Relaxed point defects in ZnCN2 (I-42d)

Each is one defect in a periodic cell, named by the atoms that it adds and removes. Nearby atoms may have rearranged, and its site needn't be the most stable one. Unless it was free, the lattice is the bulk crystal's, which may come from another functional.

One N vacancy (C16N31Zn16, charge -3), loosely relaxed in r2SCAN:
63
Lattice="8.7869 0 -5.4107 0 -8.7869 -5.4107 0 8.7869 -5.4107" pbc="T T T"
C 6.456 0.531 -14.223
N 8.134 -2.628 -14.01
N 5.838 0.526 -13.163
C 8.185 -2.185 -12.87
N 8.137 -1.745 -11.729
Zn 6.641 -0.351 -11.582
Zn 2.125 0.456 -11.583
C 6.613 -4.983 -11.46
C 6.488 3.879 -11.512
N 5.025 -1.698 -11.3
N 3.724 1.686 -11.249
Zn 8.679 2.166 -10.65
N 7.154 -5.068 -10.365
N 7.005 3.915 -10.42
C 5.04 -2.226 -10.196
C 3.823 2.197 -10.136
Zn 8.402 -6.674 -9.963
N 1.741 -0.622 -9.972
N 7.062 -8.214 -9.873
N 7.064 0.409 -9.868
N 5.116 -2.745 -9.085
N 3.646 -6.045 -8.977
N 3.828 2.728 -9.033
N 5.038 6.09 -9.016
C 2.377 -0.63 -8.905
Zn 6.642 -4.037 -8.778
C 6.577 0.509 -8.769
Zn 2.086 -4.8 -8.744
Zn 2.075 3.785 -8.67
Zn 6.642 4.779 -8.745
N 8.212 -2.762 -8.551
N 0.634 2.509 -8.39
N 2.958 -0.64 -7.84
N 6.121 0.7 -7.628
Zn 4.07 -2.215 -7.464
C 8.236 -2.206 -7.458
C 0.535 1.547 -7.511
Zn 3.936 6.617 -7.47
Zn 4.749 -6.578 -7.441
Zn 4.834 2.2 -7.423
N 6.026 -5.064 -7.242
N 2.709 5.023 -7.183
N 2.788 -3.739 -7.127
N 6.049 3.83 -7.139
N 8.203 -1.65 -6.368
N 0.527 -7.15 -6.261
Zn 1.861 0.879 -6.163
Zn 6.63 -0.387 -6.106
C 2.21 5.025 -6.06
C 2.26 -3.792 -6.019
N 5.141 -1.749 -5.862
N 3.854 1.747 -5.798
N 1.713 -3.814 -4.917
N 1.699 5.091 -4.948
Zn 0.463 -2.21 -4.753
C 5.05 -2.217 -4.733
C 3.834 2.257 -4.692
Zn 0.448 6.673 -4.739
N 1.717 -0.632 -4.626
C 2.197 -0.608 -3.499
N 0.377 3.212 -2.729
N 2.685 -0.616 -2.362
C 0.457 2.45 -1.79

One N vacancy (C16N31Zn16, charge +1), loosely relaxed in r2SCAN:
63
Lattice="8.7869 0 -5.4107 0 -8.7869 -5.4107 0 8.7869 -5.4107" pbc="T T T"
C 6.49 0.551 -14.247
N 8.039 -2.667 -13.979
N 6.005 0.606 -13.122
C 8.152 -2.15 -12.87
N 8.197 -1.618 -11.766
C 6.654 -5.059 -11.496
Zn 6.65 -0.338 -11.515
Zn 2.195 0.396 -11.502
C 6.561 3.819 -11.525
N 5.076 -1.568 -11.229
N 3.752 1.669 -11.242
N 7.176 -5.092 -10.386
N 7.065 3.855 -10.402
C 5.044 -2.164 -10.157
C 3.815 2.218 -10.153
Zn 8.335 -6.701 -10.07
N 6.991 -8.214 -9.953
N 1.68 -0.706 -9.949
N 7.156 0.697 -9.901
Zn 8.159 2.381 -9.804
N 3.741 -6.072 -9.059
N 5.068 -2.752 -9.082
N 3.848 2.768 -9.052
N 4.789 5.937 -9.06
C 2.234 -0.67 -8.855
Zn 2.925 4.498 -8.89
Zn 2.212 -4.789 -8.798
Zn 6.622 -4.014 -8.828
C 6.584 0.577 -8.812
Zn 6.495 4.853 -8.759
N 8.179 -2.731 -8.597
N 0.353 2.067 -8.252
N 2.774 -0.673 -7.753
N 6.013 0.54 -7.731
Zn 4.766 -6.607 -7.464
Zn 4.016 -2.222 -7.506
C 8.186 -2.215 -7.484
Zn 4.808 2.161 -7.427
Zn 3.994 6.808 -7.389
C 0.819 1.646 -7.268
N 6.055 -5.037 -7.223
N 2.731 -3.765 -7.211
N 6.123 3.699 -7.193
N 2.811 5.174 -7.084
N 8.126 -1.7 -6.372
N 0.647 -7.096 -6.239
Zn 2.15 0.474 -6.23
C 2.251 -3.742 -6.087
Zn 6.549 -0.489 -6.118
C 2.195 5.033 -6.04
N 3.726 1.678 -5.87
N 4.991 -1.746 -5.835
N 1.579 4.964 -4.979
N 1.789 -3.654 -4.947
C 4.873 -2.281 -4.751
Zn 0.445 -2.142 -4.752
C 3.765 2.194 -4.758
Zn 0.342 6.562 -4.751
N 1.625 -0.475 -4.57
C 2.179 -0.455 -3.474
N 0.644 2.777 -3.024
N 2.718 -0.497 -2.371
C 0.609 2.233 -1.92

One N vacancy (C16N31Zn16, charge -1), loosely relaxed in r2SCAN:
63
Lattice="8.7869 0 -5.4107 0 -8.7869 -5.4107 0 8.7869 -5.4107" pbc="T T T"
C 6.528 0.568 -14.23
N 8.171 -2.72 -13.971
N 6 0.575 -13.124
C 8.177 -2.214 -12.854
N 8.12 -1.715 -11.735
C 6.603 -4.999 -11.483
Zn 6.599 -0.394 -11.503
Zn 2.208 0.372 -11.514
C 6.683 3.712 -11.507
N 3.769 1.66 -11.257
N 5.038 -1.692 -11.228
N 7.099 -5.035 -10.356
N 7.275 3.674 -10.436
Zn 8.784 2.11 -10.294
Zn 8.338 -6.633 -10.188
C 3.807 2.202 -10.159
C 4.985 -2.176 -10.102
N 7.044 -8.16 -9.929
N 1.701 -0.597 -9.851
N 7.139 0.654 -9.926
N 3.789 2.745 -9.059
N 5.1 5.988 -9.05
N 3.744 -6.03 -9.026
N 4.997 -2.658 -8.972
Zn 2.202 -4.744 -8.758
Zn 6.527 -3.991 -8.753
C 6.609 0.63 -8.828
Zn 2.21 3.968 -8.757
Zn 6.694 4.693 -8.837
C 2.169 -0.521 -8.712
N 8.131 -2.762 -8.522
N 0.71 2.617 -8.532
C 0.436 1.619 -7.918
N 6.075 0.662 -7.713
N 2.614 -0.483 -7.569
Zn 4.781 -6.605 -7.459
Zn 4.05 6.577 -7.462
C 8.185 -2.213 -7.426
Zn 3.909 -2.032 -7.387
Zn 4.791 2.19 -7.436
N 6.089 -5.088 -7.176
N 2.717 -3.666 -7.159
N 6.105 3.754 -7.19
N 2.746 5.025 -7.187
N 0.621 -7.17 -6.331
N 8.177 -1.655 -6.333
C 2.187 -3.77 -6.058
Zn 6.587 -0.396 -6.134
C 2.228 5.027 -6.073
Zn 1.696 0.841 -6.017
N 3.698 1.783 -5.866
N 5.06 -1.673 -5.82
N 1.637 -3.813 -4.961
N 1.725 5.102 -4.959
Zn 0.384 -2.217 -4.72
C 5.051 -2.234 -4.73
C 3.776 2.266 -4.748
Zn 0.44 6.65 -4.717
N 1.682 -0.713 -4.487
C 2.217 -0.679 -3.39
N 0.57 2.909 -3.007
N 2.776 -0.669 -2.285
C 0.584 2.279 -1.962

One N vacancy (C16N31Zn16, charge -2, atomic moments summing to 0.6 μB), loosely relaxed in r2SCAN:
63
Lattice="8.7869 0 -5.4107 0 -8.7869 -5.4107 0 8.7869 -5.4107" pbc="T T T"
C 6.529 0.537 -14.193
N 8.104 -2.646 -13.968
N 5.973 0.587 -13.101
C 8.132 -2.16 -12.843
N 8.081 -1.687 -11.713
Zn 2.194 0.395 -11.618
C 6.598 -5.054 -11.468
Zn 6.539 -0.377 -11.468
C 6.614 3.77 -11.469
N 4.986 -1.709 -11.263
N 3.734 1.692 -11.262
N 7.163 -5.139 -10.38
N 7.116 3.776 -10.356
C 5.03 -2.287 -10.182
C 3.799 2.22 -10.154
Zn 8.424 -6.739 -10.097
Zn 8.648 2.352 -10.121
N 1.726 -0.64 -10.022
N 7.072 -8.241 -9.878
N 7.006 0.652 -9.882
N 5.12 -2.844 -9.093
N 3.803 2.768 -9.06
N 3.686 -6.023 -8.977
C 2.441 -0.645 -8.999
N 5.03 6.019 -9.025
Zn 6.679 -4.075 -8.789
C 6.53 0.629 -8.764
Zn 2.15 -4.735 -8.713
Zn 2.099 3.884 -8.701
Zn 6.613 4.757 -8.738
N 8.211 -2.761 -8.56
N 0.767 2.425 -8.561
N 3.104 -0.632 -7.992
C 0.85 1.477 -7.745
N 6.07 0.693 -7.616
Zn 4.092 -2.211 -7.475
C 8.219 -2.221 -7.456
Zn 3.942 6.59 -7.476
Zn 4.779 -6.58 -7.445
Zn 4.707 2.153 -7.409
N 6.123 -5.089 -7.185
N 2.674 5.036 -7.17
N 2.806 -3.724 -7.114
N 6.022 3.76 -7.139
N 0.572 -7.211 -6.368
N 8.17 -1.685 -6.357
Zn 6.602 -0.422 -6.105
C 2.257 -3.761 -6.017
C 2.18 5.025 -6.045
N 5.127 -1.773 -5.85
Zn 1.492 1.177 -5.879
N 3.62 1.801 -5.821
N 1.695 -3.759 -4.925
N 1.674 5.077 -4.931
Zn 0.446 -2.161 -4.764
C 5.045 -2.265 -4.733
C 3.71 2.276 -4.703
Zn 0.418 6.678 -4.702
N 1.666 -0.568 -4.629
C 2.217 -0.583 -3.536
N 0.411 3.163 -2.82
N 2.762 -0.616 -2.427
C 0.49 2.387 -1.88

One Zn vacancy (C16N32Zn15, charge -2), relaxed in r2SCAN:
63
Lattice="8.7869 0 -5.4107 0 -8.7869 -5.4107 0 8.7869 -5.4107" pbc="T T T"
C 6.539 0.544 -14.186
N 8.162 -2.679 -13.978
N 5.946 0.526 -13.113
C 8.205 -2.196 -12.855
N 8.162 -1.711 -11.731
C 6.551 3.826 -11.552
C 6.541 -4.946 -11.524
Zn 6.631 -0.386 -11.503
Zn 2.111 0.433 -11.531
N 5.057 -1.736 -11.276
N 3.7 1.686 -11.262
N 7.007 3.978 -10.459
N 7.12 -5.015 -10.448
C 5.066 -2.239 -10.162
Zn 8.365 -6.595 -10.148
C 3.738 2.198 -10.148
N 1.708 -0.625 -9.887
N 7.121 -8.175 -9.849
N 7.005 0.42 -9.838
N 3.662 -6.099 -9.023
N 5.149 -2.735 -9.044
N 3.698 2.71 -9.034
N 5.061 6.124 -9.021
Zn 6.682 -4.064 -8.778
C 2.29 -0.626 -8.807
Zn 2.111 3.964 -8.766
Zn 6.639 4.775 -8.789
Zn 2.163 -4.752 -8.748
C 6.546 0.566 -8.745
N 0.519 2.824 -8.552
N 8.222 -2.757 -8.533
N 2.858 -0.668 -7.722
N 6.088 0.753 -7.594
C 0.544 2.039 -7.575
Zn 4.779 -6.604 -7.443
Zn 4.142 -2.195 -7.444
C 8.248 -2.199 -7.443
Zn 4.777 2.211 -7.446
Zn 4.004 6.591 -7.447
N 6.095 -5.155 -7.293
N 2.862 -3.721 -7.16
N 5.951 3.858 -7.187
N 2.716 5.04 -7.215
N 0.539 1.294 -6.632
N 8.223 -1.639 -6.353
N 0.511 -7.222 -6.344
C 2.293 -3.761 -6.075
Zn 6.682 -0.336 -6.106
Zn 2.166 0.364 -6.136
C 2.233 5.03 -6.087
N 3.672 1.704 -5.858
N 5.147 -1.661 -5.841
N 1.711 -3.761 -4.996
N 1.756 5.094 -4.962
Zn 0.427 -2.204 -4.742
C 5.066 -2.158 -4.724
C 3.694 2.196 -4.735
Zn 0.429 6.603 -4.737
N 1.754 -0.693 -4.513
C 2.234 -0.632 -3.389
N 0.531 3.126 -2.828
N 2.721 -0.643 -2.263
C 0.537 2.365 -1.898

One Zn vacancy (C16N32Zn15, charge -1, atomic moments summing to 0.7 μB), loosely relaxed in r2SCAN:
63
Lattice="8.7869 0 -5.4107 0 -8.7869 -5.4107 0 8.7869 -5.4107" pbc="T T T"
C 6.54 0.554 -14.188
N 8.161 -2.682 -13.977
N 5.957 0.541 -13.11
C 8.203 -2.196 -12.854
N 8.162 -1.71 -11.731
C 6.541 -4.952 -11.52
Zn 6.626 -0.406 -11.517
Zn 2.129 0.414 -11.528
C 6.565 3.81 -11.546
N 5.052 -1.724 -11.273
N 3.697 1.688 -11.265
N 7.114 -5.016 -10.44
N 7.002 3.961 -10.444
Zn 8.342 -6.592 -10.152
C 5.057 -2.233 -10.161
C 3.733 2.195 -10.149
N 7.116 -8.17 -9.855
N 1.696 -0.615 -9.886
N 6.999 0.438 -9.856
N 3.672 -6.091 -9.024
N 5.133 -2.736 -9.045
N 3.694 2.703 -9.033
N 5.055 6.111 -9.025
Zn 2.196 -4.729 -8.764
Zn 6.67 -4.036 -8.792
C 2.279 -0.618 -8.807
C 6.562 0.583 -8.753
Zn 2.129 3.983 -8.766
Zn 6.631 4.795 -8.774
N 0.525 2.809 -8.552
N 8.221 -2.762 -8.533
N 2.849 -0.664 -7.723
N 6.111 0.762 -7.598
C 0.547 2.024 -7.576
Zn 4.77 -6.615 -7.446
Zn 4.125 -2.195 -7.444
C 8.246 -2.199 -7.444
Zn 4.768 2.222 -7.442
Zn 4.006 6.59 -7.446
N 6.114 -5.159 -7.29
N 2.85 -3.726 -7.164
N 5.961 3.848 -7.188
N 2.722 5.04 -7.209
N 0.548 1.268 -6.642
N 8.222 -1.635 -6.356
N 0.523 -7.205 -6.344
C 2.281 -3.771 -6.08
Zn 6.672 -0.361 -6.095
Zn 2.196 0.341 -6.12
C 2.23 5.031 -6.085
N 3.68 1.699 -5.853
N 5.134 -1.661 -5.841
N 1.699 -3.773 -5.001
N 1.745 5.095 -4.963
Zn 0.426 -2.21 -4.742
C 5.059 -2.165 -4.725
C 3.703 2.198 -4.733
Zn 0.424 6.608 -4.736
N 1.743 -0.695 -4.505
C 2.231 -0.633 -3.384
N 0.547 3.144 -2.826
N 2.726 -0.644 -2.261
C 0.546 2.378 -1.9

One C vacancy (C15N32Zn16, charge -4), loosely relaxed in r2SCAN:
63
Lattice="8.7869 0 -5.4107 0 -8.7869 -5.4107 0 8.7869 -5.4107" pbc="T T T"
N 8.097 -2.314 -14.066
C 6.928 0.506 -14.141
N 6.702 0.445 -12.975
C 8.153 -2.186 -12.854
C 6.933 -4.892 -11.571
N 8.088 -2.057 -11.643
C 6.555 3.823 -11.594
Zn 2.473 0.656 -11.467
N 4.083 1.55 -11.491
Zn 5.586 0.407 -11.378
N 4.872 -1.602 -11.256
N 6.992 3.724 -10.457
N 7.241 -5.023 -10.36
C 4.967 -2.119 -10.161
Zn 8.427 -6.584 -10.147
Zn 8.258 2.198 -10.14
N 7.233 -8.146 -9.942
N 1.798 -0.468 -9.905
N 6.998 0.666 -9.83
N 3.768 -5.732 -9.271
N 5.11 -2.615 -9.041
N 4.875 5.994 -9.036
Zn 2.069 -4.688 -8.865
Zn 6.629 -3.931 -8.907
Zn 5.58 3.98 -8.91
C 2.275 -0.516 -8.786
N 4.069 2.845 -8.779
Zn 2.468 3.747 -8.827
C 6.549 0.563 -8.698
N 8.266 -2.838 -8.474
N 0.705 2.662 -8.517
N 2.761 -0.619 -7.653
N 6.043 0.486 -7.581
Zn 4.479 -6.152 -7.469
Zn 4.033 -2.2 -7.438
C 8.289 -2.194 -7.437
Zn 4.46 1.745 -7.414
C 0.642 2.187 -7.397
Zn 3.91 6.589 -7.444
N 6.061 -4.895 -7.305
N 6.705 3.957 -7.325
N 2.76 -3.774 -7.228
N 2.557 5.112 -7.215
N 0.715 -7.042 -6.361
N 8.271 -1.547 -6.401
N 0.664 1.715 -6.257
C 2.272 -3.875 -6.095
C 2.07 5.123 -6.1
Zn 6.629 -0.465 -5.977
Zn 2.059 0.292 -6.016
N 5.115 -1.783 -5.842
N 3.763 1.333 -5.602
N 1.796 -3.92 -4.977
N 1.565 5.19 -4.978
Zn 0.394 -2.442 -4.759
C 4.971 -2.277 -4.721
C 3.767 2.194 -4.732
Zn 0.396 6.836 -4.711
N 1.559 -0.793 -4.484
C 2.072 -0.723 -3.366
N 0.672 2.684 -3.214
N 2.567 -0.709 -2.255
C 0.65 2.217 -2.072

One C vacancy (C15N32Zn16, charge -3, atomic moments summing to 0.8 μB), loosely relaxed in r2SCAN:
63
Lattice="8.7869 0 -5.4107 0 -8.7869 -5.4107 0 8.7869 -5.4107" pbc="T T T"
C 6.648 0.643 -14.229
N 8.099 -2.542 -14.026
N 6.076 0.736 -13.172
C 8.149 -2.196 -12.852
N 8.097 -1.85 -11.68
C 6.614 3.828 -11.557
C 6.648 -5.041 -11.472
Zn 2.468 0.616 -11.358
Zn 5.618 0.314 -11.252
N 4.917 -1.637 -11.247
N 4.095 1.531 -11.233
N 7.225 -5.031 -10.372
N 7.075 3.744 -10.424
C 4.991 -2.169 -10.154
Zn 8.457 -6.59 -10.15
Zn 8.337 2.202 -10.147
N 7.234 -8.159 -9.913
N 1.739 -0.575 -9.88
N 7.08 0.652 -9.862
N 3.781 -5.916 -9.12
N 4.091 2.868 -9.056
N 5.113 -2.679 -9.041
Zn 5.616 4.078 -9.031
N 4.917 6.028 -9.044
Zn 6.672 -3.949 -8.86
Zn 2.463 3.784 -8.935
Zn 2.147 -4.734 -8.84
C 2.241 -0.579 -8.768
C 6.616 0.567 -8.73
N 8.267 -2.785 -8.513
N 0.738 2.686 -8.549
N 2.76 -0.636 -7.65
N 6.097 0.52 -7.62
Zn 4.631 1.957 -7.511
Zn 4.631 -6.343 -7.37
Zn 4.047 -2.196 -7.439
C 8.29 -2.198 -7.441
C 0.667 2.202 -7.43
Zn 3.935 6.588 -7.441
N 6.099 -4.913 -7.258
N 2.757 -3.747 -7.232
N 2.662 5.034 -7.24
N 6.086 3.655 -7.123
N 8.268 -1.61 -6.369
N 0.739 -7.075 -6.336
N 0.67 1.71 -6.302
C 2.239 -3.807 -6.113
C 2.154 5.026 -6.13
Zn 6.674 -0.449 -6.018
Zn 2.141 0.346 -6.04
N 5.112 -1.713 -5.838
N 3.783 1.527 -5.759
N 1.74 -3.813 -5.001
N 1.633 5.077 -5.015
Zn 0.391 -2.278 -4.788
C 4.991 -2.225 -4.725
C 3.805 2.199 -4.735
Zn 0.394 6.675 -4.689
N 1.63 -0.679 -4.45
C 2.154 -0.629 -3.337
N 0.674 2.693 -3.171
N 2.664 -0.638 -2.228
C 0.669 2.199 -2.043

One C vacancy (C15N32Zn16, charge -5, atomic moments summing to 0.5 μB), loosely relaxed in r2SCAN:
63
Lattice="8.7869 0 -5.4107 0 -8.7869 -5.4107 0 8.7869 -5.4107" pbc="T T T"
N 8.061 -2.323 -14.059
C 6.933 0.491 -14.111
N 6.71 0.416 -12.946
C 8.123 -2.194 -12.849
C 6.937 -4.891 -11.603
N 8.058 -2.065 -11.638
C 6.659 3.835 -11.63
N 4.077 1.554 -11.497
Zn 5.592 0.431 -11.355
Zn 2.475 0.653 -11.416
N 4.859 -1.592 -11.261
N 7.037 3.73 -10.467
N 7.234 -5.029 -10.389
C 4.962 -2.144 -10.182
Zn 8.412 -6.589 -10.144
Zn 8.285 2.205 -10.144
N 7.238 -8.154 -9.911
N 1.771 -0.505 -9.887
N 7.036 0.67 -9.826
N 3.827 -5.679 -9.319
N 5.103 -2.644 -9.064
N 4.86 5.989 -9.031
Zn 2.107 -4.717 -8.89
Zn 6.628 -3.948 -8.927
Zn 2.46 3.752 -8.856
Zn 5.59 3.958 -8.948
C 2.235 -0.555 -8.761
N 4.064 2.855 -8.761
C 6.623 0.564 -8.676
N 8.245 -2.81 -8.498
N 0.684 2.681 -8.519
N 2.756 -0.633 -7.64
N 6.074 0.495 -7.579
Zn 4.426 -6.044 -7.407
Zn 4.052 -2.212 -7.436
C 8.271 -2.192 -7.446
Zn 4.4 1.664 -7.444
C 0.63 2.216 -7.392
N 6.719 3.967 -7.358
Zn 3.897 6.594 -7.445
N 6.097 -4.888 -7.313
N 2.747 -3.78 -7.238
N 2.541 5.122 -7.22
N 0.696 -7.067 -6.358
N 8.249 -1.571 -6.396
N 0.704 1.745 -6.255
C 2.218 -3.852 -6.12
C 2.043 5.115 -6.111
Zn 6.621 -0.445 -5.964
Zn 2.111 0.33 -6.003
N 5.106 -1.758 -5.823
N 3.845 1.264 -5.532
N 1.759 -3.891 -4.992
N 1.531 5.158 -4.99
Zn 0.377 -2.398 -4.769
C 4.962 -2.248 -4.7
C 3.832 2.184 -4.718
Zn 0.377 6.802 -4.709
N 1.531 -0.755 -4.482
C 2.048 -0.705 -3.363
N 0.708 2.655 -3.211
N 2.55 -0.705 -2.256
C 0.65 2.191 -2.07

One interstitial N atom (C16N33Zn16, charge +1), loosely relaxed in r2SCAN:
65
Lattice="8.7869 0 -5.4107 0 -8.7869 -5.4107 0 8.7869 -5.4107" pbc="T T T"
C 6.56 0.672 -14.187
N 8.163 -2.717 -13.937
N 5.946 0.735 -13.131
C 8.107 -2.075 -12.892
N 7.996 -1.44 -11.857
C 6.603 -5.003 -11.45
Zn 6.352 -0.291 -11.549
Zn 2.241 0.398 -11.465
C 6.629 3.766 -11.495
N 3.821 1.658 -11.256
N 4.913 -1.599 -11.165
N 7.087 3.681 -10.357
N 7.119 -5.036 -10.337
Zn 8.408 -6.596 -10.106
C 4.961 -2.136 -10.064
C 3.851 2.17 -10.147
Zn 8.378 2.177 -10.135
Zn 8.597 -1.261 -10.018
N 1.711 -0.641 -9.872
N 7.172 -8.124 -9.836
N 7.246 0.45 -9.843
N 3.743 -6.046 -9.103
N 5.064 -2.666 -8.964
N 3.834 2.678 -9.029
N 5.078 6.103 -8.959
Zn 2.123 -4.863 -8.893
Zn 6.644 -3.926 -8.782
C 2.227 -0.647 -8.763
Zn 6.612 4.779 -8.774
C 6.669 0.521 -8.744
N 8.108 -2.534 -8.584
Zn 2.33 3.818 -8.568
N 0.678 2.708 -8.508
N 6.123 0.626 -7.666
N 2.729 -0.707 -7.643
Zn 4.76 -6.453 -7.471
C 8.175 -2.096 -7.434
C 0.61 2.168 -7.405
Zn 4.87 2.203 -7.427
Zn 4 6.601 -7.399
N 2.867 -3.984 -7.317
Zn 4.142 -2.065 -7.331
N 6.163 -5.009 -7.215
N 6.094 3.753 -7.155
N 2.759 5.041 -7.15
N 0.68 -7.106 -6.287
C 3.517 -4.009 -6.335
N 8.183 -1.632 -6.303
N 0.626 1.627 -6.308
Zn 2.241 0.385 -6.086
C 2.176 5.008 -6.07
Zn 6.651 -0.353 -6.001
N 3.793 1.648 -5.884
N 5.077 -1.519 -5.704
N 0.672 -3.762 -5.6
N 1.6 5.03 -4.994
C 3.805 2.193 -4.784
N 1.335 -3.917 -4.723
Zn 0.397 6.627 -4.702
C 5.054 -2.102 -4.625
N 1.641 -0.545 -4.452
C 2.185 -0.575 -3.35
N 0.612 2.679 -3.115
N 2.725 -0.643 -2.257
C 0.617 2.179 -1.995

One interstitial N atom (C16N33Zn16, charge +3), loosely relaxed in r2SCAN:
65
Lattice="8.7869 0 -5.4107 0 -8.7869 -5.4107 0 8.7869 -5.4107" pbc="T T T"
C 6.519 0.69 -14.302
N 8.51 -2 -13.744
N 5.901 0.682 -13.249
C 6.648 -4.884 -11.492
Zn 2.243 0.591 -11.505
C 6.429 3.797 -11.483
Zn 6.017 0.06 -11.437
N 4.981 -1.595 -11.292
N 3.986 1.546 -11.156
N 7.298 -4.792 -10.433
N 6.987 3.793 -10.388
Zn 8.441 -6.594 -10.194
C 4.949 -2.154 -10.195
Zn 8.322 2.31 -10.191
N 1.795 -0.601 -10.064
C 4.036 2.185 -10.111
N 7.104 -8.039 -9.969
Zn 8.785 -3.436 -10.004
N 7.116 0.667 -9.968
N 3.622 -6.014 -9.081
N 4.949 -2.708 -9.111
N 4.088 2.829 -9.059
N 4.925 6.072 -9.083
C 2.32 -0.528 -8.965
Zn 5.85 4.353 -8.921
Zn 2.123 -4.687 -8.84
C 6.626 0.602 -8.838
Zn 6.329 -4.063 -8.74
Zn 2.379 3.907 -8.737
N 0.735 2.729 -8.628
N 8.022 -3.118 -8.278
N 2.822 -0.524 -7.845
N 6.134 0.6 -7.72
Zn 4.657 -6.549 -7.53
Zn 3.995 -2.119 -7.472
C 0.587 2.257 -7.505
Zn 4.032 6.532 -7.431
C 8.105 -2.378 -7.319
Zn 4.857 2.046 -7.322
N 2.722 -3.674 -7.246
C 0.02 -1.743 -7.231
N 2.716 5.068 -7.192
N 5.848 -5.031 -7.146
N 5.988 3.742 -7.078
N 0.716 -7.008 -6.388
Zn 2.15 0.558 -6.378
N 0.544 1.751 -6.386
N 8.144 -1.638 -6.342
C 2.276 -3.869 -6.124
Zn 6.619 -0.398 -6.097
C 2.137 5.054 -6.105
N 0.165 -1.725 -5.922
N 5.007 -1.604 -5.856
N 3.692 1.608 -5.823
N 1.06 -0.944 -5.364
N 1.81 -4.012 -5
N 1.567 5.096 -5.023
C 4.949 -2.156 -4.77
Zn 0.425 6.717 -4.803
C 3.675 2.193 -4.743
N 1.115 -1.186 -4.089
C 1.996 -0.674 -3.308
N 0.558 2.827 -3.186
N 2.716 -0.456 -2.394
C 0.602 2.294 -2.087

One interstitial N atom (C16N33Zn16, charge -1), loosely relaxed in r2SCAN:
65
Lattice="8.7869 0 -5.4107 0 -8.7869 -5.4107 0 8.7869 -5.4107" pbc="T T T"
C 6.578 0.53 -14.249
N 8.149 -2.733 -14.012
N 6.015 0.549 -13.161
C 8.146 -2.242 -12.887
N 8.08 -1.764 -11.759
C 6.609 -5.054 -11.494
Zn 6.514 -0.487 -11.547
Zn 2.219 0.395 -11.543
C 6.688 3.662 -11.48
N 4.969 -1.778 -11.321
N 3.811 1.65 -11.228
N 7.123 -5.094 -10.382
N 7.22 3.608 -10.383
C 4.989 -2.3 -10.214
Zn 8.41 -6.634 -10.08
C 3.819 2.163 -10.119
N 6.911 0.63 -9.998
Zn 8.587 1.894 -9.951
N 7.149 -8.216 -9.924
N 1.673 -0.608 -9.902
N 5.064 -2.812 -9.098
N 5.07 5.966 -9.082
N 3.738 -6.078 -9.015
N 3.753 2.673 -9.003
C 6.475 0.564 -8.861
Zn 2.209 -4.764 -8.796
Zn 6.617 -4.067 -8.768
C 2.26 -0.607 -8.827
Zn 2.179 3.924 -8.779
Zn 6.658 4.681 -8.827
N 8.183 -2.807 -8.556
N 0.613 2.694 -8.473
N 2.849 -0.651 -7.751
N 6.038 0.591 -7.71
Zn 3.911 6.653 -7.597
Zn 4.08 -2.227 -7.481
C 8.23 -2.249 -7.466
Zn 4.813 -6.624 -7.433
C 0.64 2.133 -7.378
Zn 4.81 2.162 -7.424
N 6.141 -5.126 -7.178
N 2.816 -3.76 -7.187
N 6.09 3.711 -7.194
N 2.731 5.005 -7.234
N 8.206 -1.702 -6.368
N 0.701 -7.04 -6.26
N 0.73 1.581 -6.293
C 2.255 -3.86 -6.101
Zn 6.65 -0.434 -6.144
Zn 2.307 0.285 -6.099
C 2.236 4.999 -6.115
N 5.112 -1.735 -5.872
N 3.812 1.623 -5.802
N 1.666 -3.914 -5.028
N 1.743 5.063 -4.992
Zn 0.412 -2.327 -4.778
C 5.066 -2.283 -4.774
Zn 0.442 6.592 -4.755
C 3.798 2.167 -4.704
N 1.675 -0.819 -4.608
N 0.846 0.257 -3.664
C 1.919 -0.386 -3.288
N 0.536 3.004 -2.95
N 2.714 -0.613 -2.31
C 0.608 2.389 -1.891

One interstitial N atom (C16N33Zn16, charge -3), loosely relaxed in r2SCAN:
65
Lattice="8.7869 0 -5.4107 0 -8.7869 -5.4107 0 8.7869 -5.4107" pbc="T T T"
C 6.523 0.603 -14.101
N 8.208 -2.695 -13.982
N 5.926 0.62 -13.032
C 8.219 -2.121 -12.894
N 8.173 -1.561 -11.809
C 6.612 -5.011 -11.514
Zn 2.166 0.384 -11.543
C 6.636 3.842 -11.517
Zn 6.591 -0.265 -11.35
N 3.599 1.791 -11.29
N 5.093 -1.72 -11.205
N 7.115 -5.072 -10.396
N 7.213 3.904 -10.44
C 3.671 2.287 -10.16
Zn 8.353 -6.641 -10.132
C 5.109 -2.254 -10.1
Zn 8.245 2.12 -10.1
N 1.659 -0.719 -9.984
N 6.802 0.892 -9.851
N 7.111 -8.17 -9.763
N 3.755 -6.088 -9.107
N 5.193 -2.777 -8.994
N 3.678 2.781 -9.043
N 5.071 6.073 -8.995
C 2.194 -0.662 -8.885
Zn 2.193 -4.826 -8.804
Zn 6.643 4.826 -8.791
Zn 6.933 -3.955 -8.714
N 7.759 -0.899 -8.687
C 6.911 0.193 -8.66
Zn 1.921 4.216 -8.725
N 0.626 2.666 -8.541
N 8.595 -3.01 -8.307
N 2.736 -0.661 -7.78
C 8.103 -1.857 -7.707
Zn 4.985 2.044 -7.695
N 6.173 0.549 -7.609
Zn 4.062 -2.196 -7.475
Zn 4.743 -6.527 -7.429
C 0.628 2.171 -7.416
Zn 4.054 6.601 -7.394
N 2.768 -3.745 -7.262
N 6.097 -5.053 -7.206
N 6.104 3.771 -7.219
N 2.816 5.024 -7.155
N 8.018 -1.643 -6.405
N 0.581 -7.146 -6.34
N 0.689 1.684 -6.293
Zn 2.286 0.402 -6.165
C 2.223 -3.795 -6.149
C 2.253 4.985 -6.069
Zn 6.616 -0.374 -6.015
N 3.83 1.698 -5.937
N 4.9 -1.645 -5.78
N 1.673 -3.775 -5.071
N 1.681 4.999 -4.986
Zn 0.255 6.469 -4.956
C 3.822 2.195 -4.82
C 4.948 -2.192 -4.693
Zn 0.166 -1.994 -4.605
N 1.836 -0.666 -4.57
C 2.302 -0.621 -3.444
N 0.617 2.716 -3.133
N 2.769 -0.647 -2.303
C 0.566 2.184 -2.029
